Relaxed point defects in CoRuP2 (P63/mmc)

Each is one defect in a periodic cell, named by the atoms that it adds and removes. Nearby atoms may have rearranged, and its site needn't be the most stable one. Unless it was free, the lattice is the bulk crystal's, which may come from another functional.

One interstitial H atom (Co14HP28Ru14), relaxed in r2SCAN with the lattice free:
57
Lattice="6.6953 5.7016 0 1.7452 -8.6351 0 0 0 -10.4662" pbc="T T T"
Co 3.749 -5.884 -10.449
Co 3.347 0.128 -10.441
P 3.323 -3.85 -9.501
P 1.613 -0.969 -9.488
P 6.694 1.871 -9.499
P 5.066 -0.996 -9.183
P 1.711 -6.782 -9.13
P 6.654 -3.843 -9.001
P 3.368 1.91 -8.982
Ru 3.26 -5.544 -7.854
Ru 1.66 -2.874 -7.854
Ru 4.701 -2.941 -7.854
Ru 0.179 -0.195 -7.854
Ru 3.225 -0.248 -7.854
Ru 6.778 0.21 -7.854
Ru 5.316 2.75 -7.854
P 6.654 -3.843 -6.708
P 3.368 1.91 -6.726
P 1.711 -6.783 -6.579
P 5.066 -0.996 -6.525
P 3.323 -3.85 -6.208
P 1.613 -0.969 -6.22
P 6.694 1.87 -6.21
Co 3.749 -5.885 -5.259
Co 3.347 0.128 -5.268
Co 5.286 -2.995 -5.231
Co 1.65 -2.882 -5.201
Co 8.042 -2.886 -5.225
Co 6.782 -0.325 -5.242
Co 4.815 3.057 -5.216
P 3.377 -1.909 -4.272
P 5.138 0.882 -4.308
P 1.684 -4.832 -4.219
P 1.667 0.93 -4.129
P 6.652 3.782 -4.02
P 5.06 -4.867 -3.789
P 6.688 -2.01 -3.767
Ru 3.064 -5.693 -2.621
Ru 1.678 -2.912 -2.621
Ru 4.743 -2.821 -2.621
Ru 3.381 -0.128 -2.621
Ru 0.208 0.035 -2.621
Ru 6.723 0.085 -2.621
H 3.558 1.55 -2.621
Ru 5.108 2.526 -2.621
P 5.06 -4.867 -1.453
P 6.688 -2.01 -1.476
P 6.652 3.782 -1.223
P 1.667 0.93 -1.114
P 1.684 -4.832 -1.023
P 3.377 -1.909 -0.97
P 5.138 0.882 -0.934
Co 5.286 -2.995 -0.012
Co 1.65 -2.882 -0.041
Co 8.042 -2.886 -0.017
Co 6.782 -0.325 0
Co 4.815 3.057 -0.026
